Relaxed structures from a DFT study of Au substituting for Si at the Σ5 (001) twist grain boundary in diamond-cubic Si

They can include metastable forms and reference structures, such as a clean host or a free molecule. Learned potentials proposed many of the starting structures, and made any amorphous part.

A periodic cell (AuSi251, net moment 1 μB), relaxed in r2SCAN:
252
Lattice="8.6081 8.6081 0 -8.6081 8.6081 0 1.5371 -4.3035 33.903" pbc="T T T"
Si 1.139 3.52 0.178
Si 1.139 12.13 0.179
Si -6.32 10.166 0.416
Si 2.29 10.169 0.419
Si -2.65 10.717 0.684
Si 5.96 10.717 0.686
Si -1.782 5.964 0.908
Si -1.784 14.571 0.911
Si -3.616 7.399 1.305
Si 4.992 7.4 1.308
Si -7.921 8.701 1.303
Si 0.686 8.705 1.3
Si -5.449 5.964 1.695
Si 3.158 5.965 1.695
Si -4.584 10.718 1.915
Si 4.028 10.72 1.921
Si -0.91 1.564 2.186
Si -0.913 10.175 2.186
Si 0.242 3.524 2.428
Si 0.24 12.136 2.429
Si -6.939 7.299 2.924
Si 1.668 7.304 2.919
Si -1.315 5.2 3.043
Si -1.318 13.809 3.048
Si 3.609 4.076 3.054
Si -3.729 8.919 3.134
Si 4.885 8.919 3.139
Si 3.612 12.687 3.058
Si 1.777 11.876 4.25
Si 1.778 3.264 4.25
Si -1.881 9.761 4.276
Si 6.738 9.76 4.28
Si -3.231 4.74 4.359
Si 5.371 4.733 4.359
Si 0.057 6.473 4.375
Si 0.057 15.077 4.381
Si -5.38 8.126 4.46
Si 3.226 8.129 4.457
Si -6.123 10.006 5.636
Si 2.478 10.01 5.631
Si -2.536 2.962 5.683
Si -4.272 6.439 5.695
Si 4.327 6.435 5.686
Si -0.868 8.192 5.671
Si 7.753 8.191 5.681
Si -2.543 11.565 5.689
Si 0.898 4.795 5.768
Si 0.896 13.4 5.778
Si 6.017 7.349 7.033
Si 0.818 9.115 7.042
Si -4.332 10.776 7.018
Si 4.276 10.785 7
Si 0.837 0.506 7.058
Si -0.842 3.867 7.061
Si -5.965 5.599 7.095
Si 2.639 5.596 7.093
Si -2.584 7.355 7.051
Si -0.849 12.467 7.068
Si 3.453 3.868 8.432
Si -1.727 5.614 8.386
Si 6.874 5.617 8.375
Si -6.837 7.368 8.386
Si 1.738 7.369 8.362
Si -3.453 9.071 8.415
Si 5.142 9.068 8.379
Si 3.46 12.479 8.427
Si -0.008 2.187 8.472
Si -0.014 10.781 8.481
Si 0.023 6.474 9.718
Si 3.427 8.22 9.75
Si 0.016 15.099 9.696
Si -1.762 1.312 9.775
Si 1.741 3.034 9.816
Si -3.444 4.777 9.759
Si 5.157 4.783 9.754
Si -5.14 8.201 9.807
Si -1.748 9.917 9.83
Si 1.741 11.642 9.797
Si -2.64 3.052 11.1
Si 0.864 4.786 11.14
Si 4.29 6.51 11.105
Si -0.831 8.143 11.14
Si 7.756 8.174 11.089
Si 2.584 9.913 11.149
Si -2.609 11.705 11.134
Si 0.865 13.409 11.096
Si 2.595 1.304 11.168
Si -4.267 6.472 11.18
Si -0.885 3.843 12.419
Si 6.073 7.266 12.434
Si -0.84 12.518 12.437
Si 0.845 0.443 12.499
Si 4.308 2.207 12.509
Si -6.064 5.682 12.495
Si 2.576 5.689 12.513
Si 0.862 9.054 12.512
Si 4.268 10.826 12.505
Si -2.476 7.233 12.563
Si -3.253 9.095 13.748
Si 5.388 9.12 13.691
Si -0.025 2.173 13.815
Si 3.352 3.935 13.849
Si -0.068 10.771 13.811
Si 3.212 12.511 13.836
Si -1.773 5.359 13.946
Si -6.787 7.454 13.904
Si 1.887 7.488 13.92
Au 6.841 5.561 13.989
Si 3.752 8.328 15.046
Si 1.374 3.445 15.147
Si -3.614 4.537 15.129
Si -4.931 8.299 15.052
Si 1.328 11.956 15.183
Si -1.658 1.319 15.257
Si 5.058 4.545 15.314
Si -1.684 9.924 15.272
Si -0.226 5.091 15.764
Si 0.776 -1.688 15.941
Si -0.342 13.484 15.871
Si 0.911 7.062 16.008
Si -4.071 6.49 16.267
Si 4.609 6.557 16.309
Si -3.15 2.65 16.492
Si 5.44 2.598 16.578
Si -0.694 -0.11 16.875
Si 3.585 1.181 16.904
Si -0.711 8.51 16.892
Si 3.643 9.805 16.906
Si 1.779 2.648 17.289
Si 1.794 11.205 17.317
Si -6.035 6.439 17.461
Si 2.639 6.505 17.514
Si -2.323 7.04 17.767
Si 6.338 7.048 17.823
Si -1.143 5.093 18.013
Si 7.45 5.062 18.112
Si 0.285 1.297 18.498
Si 0.277 9.89 18.529
Si -2.697 3.414 18.634
Si 2.23 4.535 18.65
Si 5.896 3.385 18.706
Si -5.166 8.244 18.704
Si 3.517 8.292 18.741
Si 2.211 13.11 18.659
Si 0.391 5.349 19.839
Si -3.291 7.45 19.862
Si 5.353 7.455 19.904
Si 0.4 13.93 19.892
Si -1.324 2.136 19.96
Si -4.619 3.872 19.954
Si 3.969 3.87 19.983
Si -1.312 10.732 20.01
Si 1.834 0.473 20.05
Si 1.853 9.079 20.058
Si 1.092 -1.397 21.24
Si 1.098 7.207 21.231
Si 2.934 2.161 21.3
Si -3.933 5.648 21.284
Si 4.677 5.647 21.302
Si -2.269 9.018 21.274
Si 6.357 9.045 21.282
Si 2.946 10.78 21.296
Si -0.483 3.814 21.363
Si -0.477 12.407 21.411
Si -0.56 -0.486 22.644
Si -5.723 6.44 22.615
Si 2.882 6.439 22.621
Si -0.562 8.11 22.633
Si 4.63 1.266 22.659
Si 1.251 3.012 22.708
Si -2.233 4.741 22.651
Si 6.373 4.739 22.672
Si 4.635 9.882 22.659
Si 1.27 11.613 22.727
Si 0.348 1.252 23.994
Si -3.117 3.014 24.006
Si 5.488 3.005 24.011
Si 2.08 4.739 24.048
Si -1.396 6.436 24.037
Si 7.209 6.443 24.043
Si -4.862 8.156 24.001
Si 3.746 8.16 23.999
Si 0.348 9.848 23.991
Si -6.522 4.745 24.053
Si -1.377 10.744 25.349
Si 2.048 0.419 25.39
Si -1.38 2.14 25.35
Si -4.81 3.868 25.411
Si 3.792 3.862 25.41
Si 0.338 5.589 25.377
Si 8.946 5.594 25.378
Si -3.133 7.298 25.36
Si 5.47 7.301 25.363
Si 2.047 9.022 25.391
Si 1.19 -1.308 26.737
Si -2.269 0.42 26.706
Si -0.522 3.866 26.727
Si 8.086 3.866 26.723
Si 1.191 7.295 26.737
Si -2.266 9.026 26.706
Si 2.904 2.145 26.767
Si -3.943 5.595 26.756
Si 4.661 5.592 26.753
Si 2.904 10.755 26.763
Si -0.555 -0.458 28.064
Si 4.646 1.274 28.105
Si 1.177 3.035 28.125
Si -2.217 4.737 28.117
Si 6.39 4.736 28.114
Si 2.924 6.449 28.077
Si -5.683 6.452 28.075
Si -0.553 8.148 28.064
Si 4.643 9.883 28.105
Si 1.177 11.644 28.122
Si 0.27 1.27 29.401
Si 0.271 9.879 29.4
Si 3.764 -0.457 29.453
Si -3.108 3.016 29.453
Si 5.501 3.016 29.453
Si -6.524 4.775 29.475
Si 2.084 4.774 29.478
Si -1.354 6.455 29.501
Si 7.253 6.454 29.499
Si 3.763 8.15 29.453
Si 2.014 0.474 30.733
Si 2.013 9.081 30.733
Si -1.416 2.115 30.81
Si 7.193 2.116 30.809
Si -4.826 3.86 30.833
Si 3.784 3.86 30.835
Si -3.147 7.246 30.824
Si 5.46 7.245 30.824
Si 0.433 -2.922 30.883
Si 0.434 5.686 30.884
Si -0.322 3.809 32.05
Si -2.456 0.418 32.147
Si 2.854 2.151 32.132
Si 8.287 3.809 32.051
Si -2.456 9.027 32.147
Si 2.853 10.759 32.132
Si -3.819 5.44 32.228
Si 4.79 5.441 32.23
Si 1.139 -1.05 32.261
Si 1.139 7.558 32.263
Si -1.969 4.607 33.375
Si 6.64 4.608 33.377
Si -0.693 -0.23 33.453
Si 4.235 0.888 33.463
Si -0.693 8.378 33.453
Si 4.234 9.497 33.462
Si 1.245 2.994 33.585
Si 1.245 11.6 33.587

A periodic cell (AuSi251, net moment 1 μB), relaxed in r2SCAN:
252
Lattice="8.6081 8.6081 0 -8.6081 8.6081 0 1.5371 -4.3035 33.903" pbc="T T T"
Si 1.139 3.519 0.179
Si 1.139 12.127 0.183
Si -6.32 10.165 0.422
Si 2.287 10.164 0.421
Si -2.651 10.716 0.692
Si 5.957 10.715 0.691
Si -1.784 5.96 0.912
Si -1.782 14.57 0.916
Si -3.617 7.394 1.308
Si 4.99 7.394 1.307
Si -7.921 8.698 1.308
Si 0.686 8.698 1.307
Si -5.449 5.956 1.702
Si 3.158 5.957 1.7
Si -4.584 10.71 1.925
Si 4.024 10.709 1.924
Si -0.912 1.559 2.191
Si -0.913 10.167 2.192
Si 0.242 3.517 2.429
Si 0.241 12.126 2.432
Si -6.942 7.289 2.926
Si 1.665 7.289 2.925
Si -1.32 5.188 3.046
Si -1.319 13.797 3.049
Si 3.607 4.067 3.059
Si -3.727 8.907 3.141
Si 4.881 8.907 3.141
Si 3.607 12.672 3.061
Si 1.776 3.248 4.253
Si -1.874 9.742 4.284
Si 6.736 9.741 4.282
Si 1.775 11.855 4.255
Si -3.234 4.712 4.361
Si 5.374 4.715 4.362
Si 0.055 6.451 4.381
Si 0.058 15.059 4.385
Si -5.379 8.108 4.462
Si 3.227 8.109 4.46
Si -6.126 9.986 5.637
Si 2.479 9.985 5.638
Si -2.543 2.934 5.69
Si -4.28 6.409 5.687
Si 4.327 6.413 5.689
Si -0.862 8.167 5.682
Si 7.749 8.169 5.682
Si -2.544 11.544 5.692
Si 0.889 4.769 5.776
Si 0.892 13.376 5.78
Si -2.591 7.316 7.038
Si 6.018 7.321 7.038
Si -4.333 10.753 7.018
Si 4.274 10.751 7.015
Si 0.835 0.477 7.058
Si -0.848 3.829 7.071
Si -5.967 5.567 7.095
Si 2.637 5.57 7.091
Si 0.831 9.081 7.059
Si -0.849 12.437 7.074
Si 3.445 3.845 8.43
Si -1.737 5.581 8.381
Si 6.871 5.586 8.38
Si -6.845 7.334 8.383
Si 1.758 7.331 8.387
Si -3.462 9.026 8.394
Si 5.145 9.031 8.396
Si 3.451 12.447 8.432
Si -0.014 2.142 8.484
Si -0.017 10.746 8.485
Si 0.014 6.439 9.709
Si 0.017 15.055 9.702
Si -1.76 1.257 9.802
Si 1.735 3.006 9.813
Si -3.449 4.74 9.761
Si 5.154 4.745 9.755
Si -5.147 8.168 9.794
Si 3.461 8.164 9.793
Si -1.761 9.853 9.804
Si 1.738 11.604 9.808
Si -2.633 3.016 11.103
Si 0.845 4.756 11.129
Si -0.829 8.103 11.136
Si 7.777 8.115 11.126
Si -2.653 11.616 11.083
Si 0.847 13.361 11.107
Si 2.589 1.271 11.153
Si -4.276 6.443 11.168
Si 4.33 6.444 11.173
Si 2.593 9.872 11.155
Si -0.894 3.82 12.431
Si -0.902 12.414 12.381
Si 0.855 0.43 12.506
Si 4.276 2.176 12.51
Si -6.068 5.65 12.489
Si 2.544 5.652 12.506
Si 6.129 7.213 12.543
Si 0.872 9.011 12.515
Si 4.289 10.773 12.505
Si -2.486 7.209 12.553
Si -3.233 9.08 13.736
Si 5.395 9.083 13.742
Si -0.058 2.137 13.83
Si 3.229 3.878 13.841
Si -0.072 10.734 13.778
Si 3.249 12.483 13.812
Si 6.82 5.326 13.897
Si -6.741 7.456 13.888
Si 1.902 7.45 13.931
Si -1.778 5.354 13.95
Si -4.902 8.294 15.048
Si -3.616 4.54 15.141
Si 5.011 4.508 15.133
Si 3.78 8.248 15.084
Si 1.325 11.992 15.087
Si 1.309 3.416 15.16
Si -1.668 1.302 15.294
Si -1.661 9.897 15.264
Si -0.228 13.672 15.678
Si -0.247 5.095 15.78
Si 0.886 -1.559 15.97
Si 0.937 7.039 16.026
Si 4.649 6.445 16.331
Si -4.027 6.508 16.28
Si 5.429 2.602 16.477
Si -3.163 2.653 16.503
Si -0.687 -0.106 16.917
Si 3.58 1.2 16.883
Si -0.673 8.513 16.899
Si 3.639 9.793 16.884
Si 1.781 11.206 17.213
Si 1.765 2.653 17.299
Si 2.686 6.493 17.526
Si -5.995 6.557 17.485
Si -2.298 7.069 17.785
Si 7.566 4.883 17.917
Si 6.449 6.928 17.851
Si -1.164 5.097 18.029
Si 0.275 1.323 18.536
Si 0.302 9.922 18.521
Si 2.159 13.151 18.478
Si 5.898 3.356 18.611
Si -2.763 3.45 18.647
Si 2.229 4.538 18.663
Si -5.139 8.332 18.743
Si 3.548 8.304 18.736
Si 0.387 5.361 19.844
Au 0.381 14.176 19.801
Si -4.745 3.934 19.948
Si -3.277 7.494 19.872
Si 5.4 7.46 19.888
Si -1.359 2.179 19.974
Si 4.009 3.905 19.958
Si 1.875 9.098 20.045
Si -1.311 10.775 19.979
Si 1.84 0.522 20.103
Si 1.09 7.237 21.221
Si 1.145 -1.331 21.35
Si 2.957 2.223 21.3
Si -3.968 5.692 21.276
Si 4.676 5.686 21.295
Si -2.257 9.068 21.276
Si 6.368 9.065 21.291
Si 2.915 10.815 21.298
Si -0.493 3.843 21.375
Si -0.53 12.513 21.359
Si -2.253 4.777 22.639
Si 2.875 6.474 22.609
Si -0.559 8.156 22.629
Si 4.629 9.92 22.646
Si -0.54 -0.418 22.684
Si 4.641 1.314 22.665
Si 1.258 3.054 22.711
Si 6.359 4.792 22.681
Si -5.686 6.514 22.682
Si 1.229 11.703 22.681
Si 0.351 1.314 24.023
Si -3.122 3.048 24.003
Si 5.486 3.05 24.021
Si -1.405 6.476 24.027
Si 7.212 6.492 24.049
Si -4.828 8.218 24.044
Si 3.74 8.198 23.988
Si 0.338 9.915 23.969
Si -6.525 4.788 24.054
Si 2.077 4.782 24.05
Si 2.052 0.461 25.406
Si -1.385 2.189 25.363
Si -4.817 3.895 25.409
Si 3.784 3.899 25.415
Si 0.328 5.626 25.372
Si 8.944 5.63 25.383
Si -3.113 7.341 25.385
Si 5.463 7.338 25.361
Si 2.04 9.072 25.372
Si -1.379 10.784 25.352
Si 1.191 -1.276 26.742
Si -2.271 0.454 26.707
Si -0.527 3.909 26.737
Si 8.088 3.9 26.729
Si 1.184 7.337 26.725
Si -2.251 9.064 26.723
Si 2.903 2.183 26.782
Si -3.944 5.623 26.755
Si 4.658 5.627 26.754
Si 2.904 10.783 26.765
Si -0.558 -0.433 28.065
Si 4.647 1.302 28.113
Si 1.17 3.065 28.132
Si -2.224 4.766 28.127
Si 6.386 4.762 28.116
Si -5.684 6.476 28.079
Si 2.915 6.479 28.071
Si -0.546 8.178 28.076
Si 4.64 9.906 28.109
Si 1.177 11.669 28.125
Si 0.267 1.293 29.404
Si 0.277 9.903 29.41
Si 3.764 -0.436 29.457
Si -3.109 3.037 29.458
Si 5.502 3.04 29.459
Si -6.522 4.795 29.479
Si 2.081 4.801 29.479
Si -1.355 6.48 29.507
Si 7.252 6.476 29.5
Si 3.76 8.171 29.454
Si 2.01 0.488 30.735
Si 2.015 9.097 30.742
Si -1.42 2.129 30.815
Si 7.193 2.132 30.815
Si -4.828 3.874 30.839
Si 3.779 3.876 30.836
Si -3.15 7.263 30.83
Si 5.457 7.258 30.825
Si 0.431 -2.908 30.884
Si 0.43 5.701 30.89
Si 2.853 2.162 32.135
Si -0.321 3.819 32.055
Si 8.29 3.821 32.055
Si 2.857 10.769 32.141
Si -2.457 0.427 32.151
Si -3.817 5.451 32.233
Si 4.79 5.45 32.232
Si -2.455 9.041 32.153
Si 1.138 -1.041 32.262
Si 1.138 7.568 32.267
Si -1.971 4.609 33.381
Si 6.637 4.609 33.379
Si -0.696 -0.231 33.456
Si 4.232 0.892 33.465
Si -0.696 8.38 33.46
Si 4.234 9.497 33.468
Si 1.242 2.994 33.589
Si 1.243 11.603 33.591

A periodic cell (AuSi251, net moment 1 μB), relaxed in r2SCAN:
252
Lattice="8.6081 8.6081 0 -8.6081 8.6081 0 1.5371 -4.3035 33.903" pbc="T T T"
Si 1.131 3.518 0.19
Si 1.131 12.127 0.19
Si -6.329 10.163 0.427
Si 2.278 10.164 0.429
Si -2.66 10.716 0.697
Si 5.947 10.715 0.697
Si -1.794 5.962 0.92
Si -1.794 14.568 0.92
Si -3.627 7.397 1.317
Si 4.981 7.396 1.318
Si -7.934 8.701 1.312
Si 0.674 8.702 1.314
Si -5.462 5.964 1.707
Si 3.147 5.962 1.706
Si -4.594 10.716 1.928
Si 4.014 10.717 1.929
Si -0.925 1.563 2.197
Si -0.924 10.172 2.199
Si 0.227 3.524 2.437
Si 0.227 12.133 2.437
Si -6.956 7.298 2.931
Si 1.652 7.297 2.93
Si 3.593 4.074 3.065
Si -1.334 5.196 3.055
Si -3.74 8.916 3.147
Si 4.867 8.916 3.147
Si 3.592 12.682 3.065
Si -1.333 13.805 3.055
Si 1.759 3.264 4.258
Si -1.891 9.759 4.29
Si 6.716 9.76 4.288
Si 1.758 11.874 4.26
Si -3.253 4.733 4.367
Si 5.356 4.732 4.366
Si 0.037 6.468 4.386
Si 0.038 15.077 4.387
Si -5.399 8.128 4.466
Si 3.208 8.127 4.465
Si -6.148 10.007 5.641
Si 2.455 10.005 5.64
Si -2.566 2.955 5.695
Si -4.301 6.432 5.694
Si 4.308 6.433 5.691
Si -0.881 8.185 5.687
Si 7.729 8.189 5.685
Si -2.563 11.564 5.697
Si 0.871 4.787 5.78
Si 0.871 13.397 5.784
Si -2.615 7.346 7.043
Si 5.994 7.35 7.039
Si -4.357 10.779 7.021
Si 4.246 10.779 7.016
Si 0.809 0.505 7.061
Si -0.874 3.857 7.073
Si -5.994 5.597 7.1
Si 2.616 5.595 7.093
Si 0.807 9.108 7.063
Si -0.873 12.467 7.078
Si 3.425 3.873 8.434
Si -1.763 5.612 8.383
Si 6.845 5.619 8.382
Si -6.874 7.366 8.386
Si 1.736 7.357 8.384
Si -3.49 9.058 8.4
Si 5.114 9.06 8.394
Si 3.422 12.477 8.435
Si -0.043 2.173 8.485
Si -0.046 10.776 8.487
Si -0.011 6.478 9.705
Si -0.015 15.098 9.705
Si -1.799 1.297 9.8
Si 1.707 3.041 9.808
Si -3.48 4.777 9.76
Si 5.128 4.786 9.761
Si -5.18 8.204 9.799
Si 3.432 8.192 9.793
Si -1.796 9.899 9.81
Si 1.705 11.639 9.809
Si -2.669 3.058 11.105
Si 0.822 4.796 11.12
Si -0.86 8.147 11.127
Si 7.729 8.159 11.123
Si 2.559 9.901 11.147
Si -2.678 11.669 11.099
Si 0.814 13.402 11.105
Si 2.552 1.311 11.153
Si -4.311 6.477 11.169
Si 4.3 6.48 11.185
Si -0.918 3.868 12.417
Si -0.924 12.475 12.403
Si 0.802 0.482 12.494
Si 4.227 2.241 12.506
Si -6.103 5.68 12.489
Si 2.503 5.701 12.515
Si -2.517 7.254 12.537
Si 0.829 9.066 12.509
Si 4.245 10.808 12.498
Si 6.096 7.255 12.559
Si -3.261 9.144 13.693
Si 5.349 9.126 13.747
Si -0.102 2.19 13.828
Si -0.081 10.798 13.79
Si 3.186 12.498 13.815
Si 3.163 3.929 13.865
Si -1.807 5.397 13.929
Si 6.789 5.377 13.933
Si -6.82 7.489 13.863
Si 1.833 7.506 13.929
Si -4.967 8.36 14.945
Si -3.632 4.526 15.082
Si 4.954 4.583 15.133
Si 3.695 8.336 15.069
Si 1.22 3.484 15.192
Si -1.705 9.982 15.229
Si 1.287 12.036 15.16
Si -1.702 1.344 15.292
Si -0.359 5.175 15.826
Si -0.293 13.696 15.761
Si 0.848 -1.554 15.964
Si 0.86 7.097 16.023
Si -4.129 6.52 16.1
Si 4.549 6.535 16.289
Si -3.183 2.69 16.521
Si 5.422 2.696 16.477
Si 3.571 1.276 16.768
Si -0.705 -0.075 16.903
Si -0.748 8.595 16.862
Si 3.598 9.844 16.907
Si 1.748 2.68 17.294
Si 1.76 11.267 17.303
Si -6.002 6.475 17.414
Si 2.609 6.53 17.518
Si -2.522 7.253 17.633
Si 6.301 7.061 17.791
Si 7.45 5.092 18.029
Si -1.329 5.282 18.112
Si 0.376 1.251 18.542
Si -4.952 8.263 18.482
Si 0.252 9.939 18.533
Si 5.882 3.413 18.645
Si -2.693 3.434 18.669
Si 2.168 4.572 18.668
Si 3.481 8.325 18.741
Si 2.26 13.155 18.652
Si 0.412 13.955 19.838
Si 0.324 5.408 19.867
Si 5.337 7.485 19.883
Si 2.066 0.414 20.012
Si -1.266 2.141 19.97
Si -4.605 3.894 20.008
Si 3.959 3.906 19.954
Au -3.24 7.376 19.959
Si -1.357 10.749 20.003
Si 1.825 9.107 20.067
Si 1.165 -1.399 21.21
Si 2.994 2.171 21.295
Si 4.682 5.669 21.288
Si 1.099 7.232 21.258
Si 6.37 9.058 21.271
Si 2.939 10.788 21.31
Si -0.479 3.828 21.389
Si -3.918 5.607 21.441
Si -2.208 9.033 21.369
Si -0.474 12.435 21.377
Si -0.516 -0.473 22.604
Si 2.893 6.45 22.623
Si 4.66 1.278 22.69
Si 1.28 3.008 22.693
Si -2.214 4.7 22.739
Si 6.383 4.755 22.657
Si -5.732 6.419 22.678
Si -0.522 8.131 22.702
Si 4.645 9.886 22.662
Si 1.259 11.627 22.727
Si 0.367 1.254 23.988
Si 5.51 3.028 24.028
Si 2.097 4.739 24.045
Si 7.238 6.458 24.021
Si -4.854 8.162 24.021
Si 3.762 8.164 24.006
Si 0.377 9.871 24.034
Si -3.104 2.977 24.06
Si -6.539 4.731 24.096
Si -1.379 6.436 24.072
Si 2.055 0.423 25.401
Si -1.356 2.116 25.377
Si -4.807 3.858 25.436
Si 3.805 3.872 25.42
Si 0.359 5.584 25.393
Si 8.935 5.594 25.402
Si -3.126 7.299 25.379
Si 5.495 7.305 25.358
Si 2.077 9.033 25.416
Si -1.367 10.753 25.372
Si 1.193 -1.306 26.749
Si -2.252 0.406 26.729
Si -0.51 3.861 26.739
Si 1.206 7.298 26.748
Si -2.261 9.029 26.721
Si 2.911 2.152 26.776
Si 8.083 3.87 26.753
Si -3.939 5.593 26.77
Si 4.676 5.602 26.758
Si 2.919 10.754 26.799
Si -0.546 -0.468 28.088
Si 4.647 1.274 28.118
Si 1.185 3.034 28.14
Si -2.21 4.734 28.127
Si 6.386 4.737 28.137
Si -5.682 6.449 28.088
Si 2.937 6.454 28.087
Si -0.545 8.147 28.073
Si 4.66 9.879 28.128
Si 1.18 11.644 28.142
Si 0.274 1.269 29.416
Si 0.271 9.877 29.413
Si 3.763 -0.458 29.464
Si -3.099 3.016 29.469
Si 5.496 3.014 29.469
Si -6.522 4.775 29.492
Si 2.09 4.776 29.487
Si 7.255 6.45 29.521
Si -1.35 6.454 29.509
Si 3.768 8.15 29.471
Si 2.014 0.47 30.748
Si 2.014 9.081 30.746
Si -1.412 2.114 30.826
Si 7.19 2.112 30.822
Si -4.824 3.857 30.846
Si 3.78 3.857 30.85
Si -3.147 7.243 30.832
Si 5.461 7.243 30.842
Si 0.434 -2.927 30.902
Si 0.436 5.686 30.894
Si 2.848 2.149 32.147
Si -0.322 3.81 32.064
Si 8.281 3.804 32.065
Si 2.85 10.759 32.144
Si -2.46 0.419 32.161
Si -3.822 5.44 32.24
Si 4.784 5.438 32.243
Si -2.462 9.024 32.158
Si 1.134 -1.053 32.275
Si 1.135 7.558 32.273
Si -1.974 4.606 33.387
Si 6.632 4.604 33.388
Si -0.699 -0.233 33.465
Si 4.228 0.884 33.474
Si -0.7 8.375 33.463
Si 4.228 9.494 33.475
Si 1.238 2.99 33.6
Si 1.238 11.596 33.599
